Relaxed structures: Pm-3m SrZrO3(100) on R3m Sb2TeSe2(0001)

5 cells of SrZrO3(100) on 6 of Sb2TeSe2(0001), with [010] along [1-210]; the film is strained by +3.3% and −0.6% in the plane and −0.3% along its normal. The learned potential PET-MAD placed the film on the substrate, for up to three pairs of terminations. DFT then relaxed up to 6 Å on each side of the interface, with the rest of the substrate held and the rest of the film rigid, and the same atoms of each slab alone.

The interface (75 O, 36 Sb, 36 Se, 25 Sr, 18 Te and 25 Zr atoms), relaxed in r2SCAN+rVV10:
215
Lattice="4.1135 0 0 0 21.3742 0 0 0 61.44" pbc="T T F"
Se 0.005 2.375 6.601
Se 2.062 5.937 6.601
Se 0.005 9.499 6.601
Se 2.062 13.062 6.601
Se 0.005 16.624 6.601
Se 2.062 20.186 6.601
Sb 0.002 -0.001 8.097
Sb 2.059 3.562 8.097
Sb 0.002 7.124 8.097
Sb 2.059 10.687 8.097
Sb 0.002 14.249 8.097
Sb 2.059 17.811 8.097
Se 2.062 1.19 9.928
Se 0.006 4.752 9.928
Se 2.062 8.315 9.928
Se 0.006 11.877 9.928
Se 2.062 15.439 9.928
Se 0.006 19.002 9.928
Sb 0 2.375 11.776
Sb 2.057 5.937 11.776
Sb 0 9.5 11.776
Sb 2.057 13.062 11.776
Sb 0 16.624 11.776
Sb 2.057 20.187 11.776
Te 0 0 13.546
Te 2.057 3.562 13.546
Te 0 7.125 13.546
Te 2.057 10.687 13.546
Te 0 14.249 13.546
Te 2.057 17.812 13.546
Se 2.057 1.188 16.534
Se 0 4.75 16.534
Se 2.057 8.312 16.534
Se 0 11.875 16.534
Se 2.057 15.437 16.534
Se 0 18.999 16.534
Sb 0 2.375 18.041
Sb 2.057 5.937 18.041
Sb 0 9.5 18.041
Sb 2.057 13.062 18.041
Sb 0 16.624 18.041
Sb 2.057 20.187 18.041
Se 0 0 19.847
Se 2.057 3.562 19.847
Se 0 7.125 19.847
Se 2.057 10.687 19.847
Se 0 14.249 19.847
Se 2.057 17.812 19.847
Sb 2.057 1.188 21.695
Sb 0 4.75 21.695
Sb 2.057 8.312 21.695
Sb 0 11.875 21.695
Sb 2.057 15.437 21.695
Sb 0 18.999 21.695
Te 0 2.375 23.465
Te 2.057 5.937 23.465
Te 0 9.5 23.465
Te 2.057 13.062 23.465
Te 0 16.624 23.465
Te 2.057 20.187 23.465
Se 0 0 26.453
Se 2.057 3.562 26.453
Se 0 7.125 26.453
Se 2.057 10.687 26.453
Se 0 14.249 26.453
Se 2.057 17.812 26.453
Sb 2.057 1.188 27.959
Sb 0 4.75 27.959
Sb 2.057 8.312 27.959
Sb 0 11.875 27.959
Sb 2.057 15.437 27.959
Sb 0 18.999 27.959
Se 0.002 2.382 29.817
Se 2.063 5.941 29.791
Se 4.1 9.524 29.824
Se 2.066 13.06 29.791
Se 4.097 16.629 29.775
Se 2.059 20.174 29.773
Sb 2.102 3.565 31.575
Sb 4.078 7.151 31.624
Sb 2.126 17.777 31.592
Sb 4.055 21.349 31.607
Sb 2.112 10.749 31.662
Sb 4.064 14.22 31.719
Te 2.013 1.202 33.331
Te 0.034 4.749 33.383
Te 2.034 8.306 33.392
Te 0.019 19.004 33.401
Te 0.024 11.878 33.544
Te 2.025 15.457 33.456
O 0.536 7.229 36.319
O 0.62 11.089 36.347
O 0.579 15.168 36.301
O 0.595 2.269 36.362
O 0.645 20.062 36.382
Sr 2.613 5.523 36.472
Sr 2.658 0.818 36.635
Sr 2.697 9.454 36.63
Sr 2.644 13.726 36.586
Sr 2.618 18.277 36.559
O 0.577 4.985 38.017
O 0.582 17.79 38.062
Zr 0.588 2.947 38.24
Zr 0.584 15.757 38.248
O 2.645 2.728 38.409
O 2.628 7.076 38.383
Zr 0.575 7.227 38.382
O 2.658 11.318 38.394
Zr 0.603 11.471 38.362
O 2.642 15.552 38.357
O 2.655 19.874 38.431
Zr 0.593 20.066 38.437
O 0.593 13.498 38.496
O 0.572 9.247 38.554
O 0.586 0.692 38.724
Sr 2.645 1.062 40.413
O 0.591 2.983 40.401
O 0.574 6.827 40.415
O 0.603 11.276 40.434
Sr 2.644 13.79 40.41
O 0.586 15.696 40.381
O 0.603 19.577 40.437
Sr 2.644 5.101 40.542
Sr 2.654 9.537 40.477
Sr 2.654 17.948 40.554
O 0.591 0.745 42.465
Zr 0.591 2.882 42.465
O 2.648 2.882 42.465
O 0.591 5.02 42.465
Zr 0.591 7.157 42.465
O 2.648 7.157 42.465
O 0.591 9.294 42.465
Zr 0.591 11.432 42.465
O 2.648 11.432 42.465
O 0.591 13.569 42.465
Zr 0.591 15.707 42.465
O 2.648 15.707 42.465
O 0.591 17.844 42.465
Zr 0.591 19.982 42.465
O 2.648 19.982 42.465
Sr 2.648 0.745 44.528
O 0.591 2.882 44.528
Sr 2.648 5.02 44.528
O 0.591 7.157 44.528
Sr 2.648 9.294 44.528
O 0.591 11.432 44.528
Sr 2.648 13.569 44.528
O 0.591 15.707 44.528
Sr 2.648 17.844 44.528
O 0.591 19.982 44.528
O 0.591 0.745 46.591
Zr 0.591 2.882 46.591
O 2.648 2.882 46.591
O 0.591 5.02 46.591
Zr 0.591 7.157 46.591
O 2.648 7.157 46.591
O 0.591 9.294 46.591
Zr 0.591 11.432 46.591
O 2.648 11.432 46.591
O 0.591 13.569 46.591
Zr 0.591 15.707 46.591
O 2.648 15.707 46.591
O 0.591 17.844 46.591
Zr 0.591 19.982 46.591
O 2.648 19.982 46.591
Sr 2.648 0.745 48.654
O 0.591 2.882 48.654
Sr 2.648 5.02 48.654
O 0.591 7.157 48.654
Sr 2.648 9.294 48.654
O 0.591 11.432 48.654
Sr 2.648 13.569 48.654
O 0.591 15.707 48.654
Sr 2.648 17.844 48.654
O 0.591 19.982 48.654
O 0.596 0.746 50.667
Zr 0.59 2.882 50.684
O 2.649 2.885 50.717
O 0.596 5.021 50.667
Zr 0.59 7.157 50.684
O 2.649 7.16 50.717
O 0.596 9.296 50.667
Zr 0.59 11.432 50.684
O 2.649 11.435 50.717
O 0.596 13.57 50.667
Zr 0.59 15.706 50.684
O 2.649 15.71 50.717
O 0.596 17.845 50.667
Zr 0.59 19.981 50.684
O 2.649 19.984 50.717
O 0.596 2.881 52.771
O 0.596 7.156 52.771
O 0.596 11.431 52.771
O 0.596 15.706 52.771
O 0.596 19.981 52.771
Sr 2.639 0.737 52.899
Sr 2.639 5.011 52.899
Sr 2.639 9.286 52.899
Sr 2.639 13.561 52.899
Sr 2.639 17.836 52.899
O 0.593 0.745 54.605
O 0.593 5.02 54.605
O 0.593 9.295 54.605
O 0.593 13.569 54.605
O 0.593 17.844 54.605
Zr 0.588 2.875 54.71
Zr 0.588 7.15 54.71
Zr 0.588 11.425 54.71
Zr 0.588 15.7 54.71
Zr 0.588 19.974 54.71
O 2.648 2.88 54.81
O 2.648 7.154 54.81
O 2.648 11.429 54.81
O 2.648 15.704 54.81
O 2.648 19.979 54.81

The strained slab of Pm-3m SrZrO3(100) alone (75 O, 25 Sr and 25 Zr atoms), relaxed in r2SCAN+rVV10:
125
Lattice="4.1135 0 0 0 21.3742 0 0 0 32" pbc="T T F"
O 0.583 15.19 6.749
O 0.58 2.268 6.782
O 0.569 7.108 6.761
O 0.585 11.052 6.804
O 0.581 19.959 6.808
Sr 2.637 0.842 7.018
Sr 2.638 5.456 6.982
Sr 2.651 9.492 7.047
Sr 2.639 13.761 7.023
Sr 2.64 18.262 7.032
O 0.58 4.939 8.514
O 0.582 17.776 8.56
Zr 0.58 2.905 8.691
Zr 0.582 15.741 8.702
O 2.637 2.686 8.819
O 2.635 7.014 8.845
Zr 0.579 7.209 8.819
O 2.641 11.278 8.849
Zr 0.585 11.458 8.793
O 2.639 15.537 8.809
O 0.584 13.485 8.925
O 2.638 19.862 8.869
Zr 0.581 20.049 8.865
O 0.577 9.218 8.977
O 0.581 0.673 9.13
O 0.581 2.923 10.842
O 0.583 15.659 10.832
Sr 2.638 1.031 10.858
O 0.578 6.816 10.859
Sr 2.641 9.532 10.918
O 0.584 11.252 10.877
Sr 2.637 13.773 10.864
O 0.582 19.587 10.878
Sr 2.637 5.112 10.981
Sr 2.638 17.942 10.993
O 0.582 0.728 12.909
Zr 0.582 2.865 12.909
O 2.638 2.865 12.909
O 0.582 5.003 12.909
Zr 0.582 7.14 12.909
O 2.638 7.14 12.909
O 0.582 9.278 12.909
Zr 0.582 11.415 12.909
O 2.638 11.415 12.909
O 0.582 13.553 12.909
Zr 0.582 15.69 12.909
O 2.638 15.69 12.909
O 0.582 17.827 12.909
Zr 0.582 19.965 12.909
O 2.638 19.965 12.909
Sr 2.638 0.728 14.972
O 0.582 2.865 14.972
Sr 2.638 5.003 14.972
O 0.582 7.14 14.972
Sr 2.638 9.278 14.972
O 0.582 11.415 14.972
Sr 2.638 13.553 14.972
O 0.582 15.69 14.972
Sr 2.638 17.827 14.972
O 0.582 19.965 14.972
O 0.582 0.728 17.035
Zr 0.582 2.865 17.035
O 2.638 2.865 17.035
O 0.582 5.003 17.035
Zr 0.582 7.14 17.035
O 2.638 7.14 17.035
O 0.582 9.278 17.035
Zr 0.582 11.415 17.035
O 2.638 11.415 17.035
O 0.582 13.553 17.035
Zr 0.582 15.69 17.035
O 2.638 15.69 17.035
O 0.582 17.827 17.035
Zr 0.582 19.965 17.035
O 2.638 19.965 17.035
Sr 2.638 0.728 19.098
O 0.582 2.865 19.098
Sr 2.638 5.003 19.098
O 0.582 7.14 19.098
Sr 2.638 9.278 19.098
O 0.582 11.415 19.098
Sr 2.638 13.553 19.098
O 0.582 15.69 19.098
Sr 2.638 17.827 19.098
O 0.582 19.965 19.098
O 0.586 0.729 21.11
Zr 0.581 2.865 21.128
O 0.586 5.004 21.11
Zr 0.581 7.14 21.128
O 0.586 9.279 21.11
Zr 0.581 11.415 21.128
O 0.586 13.554 21.11
Zr 0.581 15.689 21.128
O 0.586 17.828 21.11
Zr 0.581 19.964 21.128
O 2.639 2.868 21.16
O 2.639 7.143 21.16
O 2.639 11.418 21.16
O 2.639 15.693 21.16
O 2.639 19.968 21.16
O 0.587 2.864 23.214
O 0.587 7.139 23.214
O 0.587 11.414 23.214
O 0.587 15.689 23.214
O 0.587 19.964 23.214
Sr 2.629 0.72 23.343
Sr 2.629 4.995 23.343
Sr 2.629 9.27 23.343
Sr 2.629 13.544 23.343
Sr 2.629 17.819 23.343
O 0.583 0.728 25.049
O 0.583 5.003 25.049
O 0.583 9.278 25.049
O 0.583 13.553 25.049
O 0.583 17.827 25.049
Zr 0.579 2.858 25.153
Zr 0.579 7.133 25.153
Zr 0.579 11.408 25.153
Zr 0.579 15.683 25.153
Zr 0.579 19.957 25.153
O 2.638 2.863 25.254
O 2.638 7.137 25.254
O 2.638 11.412 25.254
O 2.638 15.687 25.254
O 2.638 19.962 25.254

The interface (75 O, 36 Sb, 36 Se, 25 Sr, 18 Te and 25 Zr atoms), relaxed in r2SCAN+rVV10:
215
Lattice="4.1135 0 0 0 21.3742 0 0 0 61.44" pbc="T T F"
Se 0.005 2.375 6.565
Se 2.062 5.937 6.565
Se 0.005 9.499 6.565
Se 2.062 13.062 6.565
Se 0.005 16.624 6.565
Se 2.062 20.186 6.565
Sb 0.002 -0.001 8.061
Sb 2.059 3.562 8.061
Sb 0.002 7.124 8.061
Sb 2.059 10.687 8.061
Sb 0.002 14.249 8.061
Sb 2.059 17.811 8.061
Se 2.062 1.19 9.891
Se 0.006 4.752 9.891
Se 2.062 8.315 9.891
Se 0.006 11.877 9.891
Se 2.062 15.439 9.891
Se 0.006 19.002 9.891
Sb 0 2.375 11.74
Sb 2.057 5.937 11.74
Sb 0 9.5 11.74
Sb 2.057 13.062 11.74
Sb 0 16.624 11.74
Sb 2.057 20.187 11.74
Te 0 0 13.51
Te 2.057 3.562 13.51
Te 0 7.125 13.51
Te 2.057 10.687 13.51
Te 0 14.249 13.51
Te 2.057 17.812 13.51
Se 2.057 1.188 16.498
Se 0 4.75 16.498
Se 2.057 8.312 16.498
Se 0 11.875 16.498
Se 2.057 15.437 16.498
Se 0 18.999 16.498
Sb 0 2.375 18.005
Sb 2.057 5.937 18.005
Sb 0 9.5 18.005
Sb 2.057 13.062 18.005
Sb 0 16.624 18.005
Sb 2.057 20.187 18.005
Se 0 0 19.811
Se 2.057 3.562 19.811
Se 0 7.125 19.811
Se 2.057 10.687 19.811
Se 0 14.249 19.811
Se 2.057 17.812 19.811
Sb 2.057 1.188 21.659
Sb 0 4.75 21.659
Sb 2.057 8.312 21.659
Sb 0 11.875 21.659
Sb 2.057 15.437 21.659
Sb 0 18.999 21.659
Te 0 2.375 23.428
Te 2.057 5.937 23.428
Te 0 9.5 23.428
Te 2.057 13.062 23.428
Te 0 16.624 23.428
Te 2.057 20.187 23.428
Se 0 0 26.417
Se 2.057 3.562 26.417
Se 0 7.125 26.417
Se 2.057 10.687 26.417
Se 0 14.249 26.417
Se 2.057 17.812 26.417
Sb 2.057 1.188 27.923
Sb 0 4.75 27.923
Sb 2.057 8.312 27.923
Sb 0 11.875 27.923
Sb 2.057 15.437 27.923
Sb 0 18.999 27.923
Se 2.053 13.067 29.744
Se 0.007 2.352 29.773
Se 2.017 5.946 29.756
Se 0.009 9.501 29.768
Se 0.005 16.648 29.764
Se 2.07 20.199 29.76
Sb 0.043 7.146 31.525
Sb 0.011 0.017 31.63
Sb 2.025 3.505 31.607
Sb 1.996 10.703 31.569
Sb 0.018 14.303 31.6
Sb 2.056 17.81 31.642
Te 4.105 4.768 33.315
Te 2.018 8.331 33.347
Te 4.092 11.899 33.324
Te 2.078 1.216 33.437
Te 2.064 15.428 33.417
Te 4.113 18.991 33.434
O 0.48 2.03 36.334
O 0.478 14.871 36.372
O 2.541 17.078 36.421
O 2.542 21.235 36.41
Zr 0.487 4.085 36.468
O 2.538 4.198 36.521
Zr 0.505 8.381 36.524
O 2.57 8.456 36.513
Zr 0.488 12.671 36.485
O 2.54 12.737 36.453
Zr 0.483 16.936 36.502
Zr 0.484 21.208 36.536
O 0.496 6.298 36.685
O 0.496 10.59 36.67
O 0.487 19.144 36.868
Sr 2.544 2.005 38.257
Sr 2.548 6.201 38.335
Sr 2.544 14.749 38.261
O 0.486 0.233 38.439
O 0.479 3.924 38.433
Sr 2.552 10.456 38.356
O 0.482 12.947 38.427
O 0.486 16.726 38.438
Sr 2.542 19.006 38.442
O 0.518 8.473 38.459
O 0.487 19.124 40.395
Zr 0.487 4.111 40.516
O 2.543 4.238 40.458
O 0.488 6.291 40.477
Zr 0.492 8.402 40.522
O 2.55 8.49 40.529
O 0.488 10.586 40.487
Zr 0.488 12.695 40.512
O 2.544 12.729 40.457
Zr 0.487 16.932 40.521
O 2.544 17.097 40.481
O 2.544 21.205 40.468
Zr 0.487 21.252 40.512
O 0.487 2.018 40.701
O 0.487 14.851 40.679
Sr 2.546 1.999 42.552
O 0.489 4.136 42.552
Sr 2.546 6.274 42.552
O 0.489 8.411 42.552
Sr 2.546 10.549 42.552
O 0.489 12.686 42.552
Sr 2.546 14.823 42.552
O 0.489 16.961 42.552
Sr 2.546 19.098 42.552
O 0.489 21.236 42.552
O 0.489 1.999 44.615
Zr 0.489 4.136 44.615
O 2.546 4.136 44.615
O 0.489 6.274 44.615
Zr 0.489 8.411 44.615
O 2.546 8.411 44.615
O 0.489 10.549 44.615
Zr 0.489 12.686 44.615
O 2.546 12.686 44.615
O 0.489 14.823 44.615
Zr 0.489 16.961 44.615
O 2.546 16.961 44.615
O 0.489 19.098 44.615
Zr 0.489 21.236 44.615
O 2.546 21.236 44.615
Sr 2.546 1.999 46.678
O 0.489 4.136 46.678
Sr 2.546 6.274 46.678
O 0.489 8.411 46.678
Sr 2.546 10.549 46.678
O 0.489 12.686 46.678
Sr 2.546 14.823 46.678
O 0.489 16.961 46.678
Sr 2.546 19.098 46.678
O 0.489 21.236 46.678
O 0.489 1.999 48.741
Zr 0.489 4.136 48.741
O 2.546 4.136 48.741
O 0.489 6.274 48.741
Zr 0.489 8.411 48.741
O 2.546 8.411 48.741
O 0.489 10.549 48.741
Zr 0.489 12.686 48.741
O 2.546 12.686 48.741
O 0.489 14.823 48.741
Zr 0.489 16.961 48.741
O 2.546 16.961 48.741
O 0.489 19.098 48.741
Zr 0.489 21.236 48.741
O 2.546 21.236 48.741
Sr 2.547 2.231 50.737
Sr 2.547 6.505 50.737
Sr 2.547 10.78 50.737
Sr 2.547 15.055 50.737
Sr 2.547 19.33 50.737
O 0.488 3.935 50.788
O 0.488 8.21 50.788
O 0.488 12.485 50.788
O 0.488 16.76 50.788
O 0.488 21.035 50.788
O 0.489 1.925 52.824
O 2.545 3.976 52.809
O 0.489 6.2 52.824
O 2.545 8.251 52.809
O 0.489 10.475 52.824
O 2.545 12.526 52.809
O 0.489 14.749 52.824
O 2.545 16.801 52.809
O 0.489 19.024 52.824
O 2.545 21.076 52.809
Zr 0.488 4.184 52.877
Zr 0.488 8.459 52.877
Zr 0.488 12.734 52.877
Zr 0.488 17.009 52.877
Zr 0.488 21.284 52.877
Sr 2.545 2.288 54.629
Sr 2.545 6.563 54.629
Sr 2.545 10.838 54.629
Sr 2.545 15.113 54.629
Sr 2.545 19.388 54.629
O 0.486 3.797 54.883
O 0.486 8.072 54.883
O 0.486 12.347 54.883
O 0.486 16.622 54.883
O 0.486 20.896 54.883

The strained slab of Pm-3m SrZrO3(100) alone (75 O, 25 Sr and 25 Zr atoms), relaxed in r2SCAN+rVV10:
125
Lattice="4.1135 0 0 0 21.3742 0 0 0 32" pbc="T T F"
O 2.537 8.399 6.74
O 0.482 2.008 6.845
O 2.537 4.134 6.772
O 2.538 12.663 6.772
Zr 0.481 12.782 6.845
O 2.538 16.972 6.772
O 2.539 21.2 6.773
Zr 0.48 4.214 6.864
Zr 0.482 8.496 6.873
O 0.482 14.834 6.862
Zr 0.481 17.039 6.881
Zr 0.482 21.329 6.861
O 0.481 6.277 7.032
O 0.481 10.565 6.997
O 0.482 19.107 7.088
Sr 2.537 2.136 8.628
Sr 2.542 6.42 8.716
Sr 2.538 10.711 8.673
Sr 2.537 14.944 8.651
Sr 2.54 19.256 8.721
O 0.482 0.005 8.804
O 0.479 3.987 8.795
O 0.479 8.414 8.808
O 0.482 12.768 8.793
O 0.482 16.792 8.805
O 2.537 4.072 10.837
O 2.538 12.575 10.834
O 0.481 19.087 10.822
Zr 0.481 4.163 10.883
O 0.48 6.258 10.858
O 2.538 8.299 10.877
Zr 0.482 8.452 10.887
O 0.482 10.542 10.893
Zr 0.482 12.732 10.887
O 2.539 16.895 10.857
Zr 0.481 16.99 10.883
O 2.538 21.108 10.86
Zr 0.482 21.287 10.889
O 0.482 1.992 10.996
O 0.482 14.812 10.978
Sr 2.538 2.038 12.919
O 0.482 4.176 12.919
Sr 2.538 6.313 12.919
O 0.482 8.45 12.919
Sr 2.538 10.588 12.919
O 0.482 12.725 12.919
Sr 2.538 14.863 12.919
O 0.482 17 12.919
Sr 2.538 19.137 12.919
O 0.482 21.275 12.919
O 0.482 2.038 14.982
Zr 0.482 4.176 14.982
O 2.538 4.176 14.982
O 0.482 6.313 14.982
Zr 0.482 8.45 14.982
O 2.538 8.45 14.982
O 0.482 10.588 14.982
Zr 0.482 12.725 14.982
O 2.538 12.725 14.982
O 0.482 14.863 14.982
Zr 0.482 17 14.982
O 2.538 17 14.982
O 0.482 19.137 14.982
Zr 0.482 21.275 14.982
O 2.538 21.275 14.982
Sr 2.538 2.038 17.045
O 0.482 4.176 17.045
Sr 2.538 6.313 17.045
O 0.482 8.45 17.045
Sr 2.538 10.588 17.045
O 0.482 12.725 17.045
Sr 2.538 14.863 17.045
O 0.482 17 17.045
Sr 2.538 19.137 17.045
O 0.482 21.275 17.045
O 0.482 2.038 19.108
Zr 0.482 4.176 19.108
O 2.538 4.176 19.108
O 0.482 6.313 19.108
Zr 0.482 8.45 19.108
O 2.538 8.45 19.108
O 0.482 10.588 19.108
Zr 0.482 12.725 19.108
O 2.538 12.725 19.108
O 0.482 14.863 19.108
Zr 0.482 17 19.108
O 2.538 17 19.108
O 0.482 19.137 19.108
Zr 0.482 21.275 19.108
O 2.538 21.275 19.108
Sr 2.54 2.27 21.105
Sr 2.54 6.544 21.105
Sr 2.54 10.819 21.105
Sr 2.54 15.094 21.105
Sr 2.54 19.369 21.105
O 0.48 3.974 21.155
O 0.48 8.249 21.155
O 0.48 12.524 21.155
O 0.48 16.799 21.155
O 0.48 21.074 21.155
O 0.482 1.964 23.191
O 2.537 4.016 23.176
Zr 0.48 4.223 23.244
O 0.482 6.239 23.191
O 2.537 8.29 23.176
Zr 0.48 8.498 23.244
O 0.482 10.514 23.191
O 2.537 12.565 23.176
Zr 0.48 12.773 23.244
O 0.482 14.788 23.191
O 2.537 16.84 23.176
Zr 0.48 17.048 23.244
O 0.482 19.063 23.191
O 2.537 21.115 23.176
Zr 0.48 21.323 23.244
Sr 2.537 2.328 24.996
Sr 2.537 6.602 24.996
Sr 2.537 10.877 24.996
Sr 2.537 15.152 24.996
Sr 2.537 19.427 24.996
O 0.479 3.836 25.25
O 0.479 8.111 25.25
O 0.479 12.386 25.25
O 0.479 16.661 25.25
O 0.479 20.935 25.25
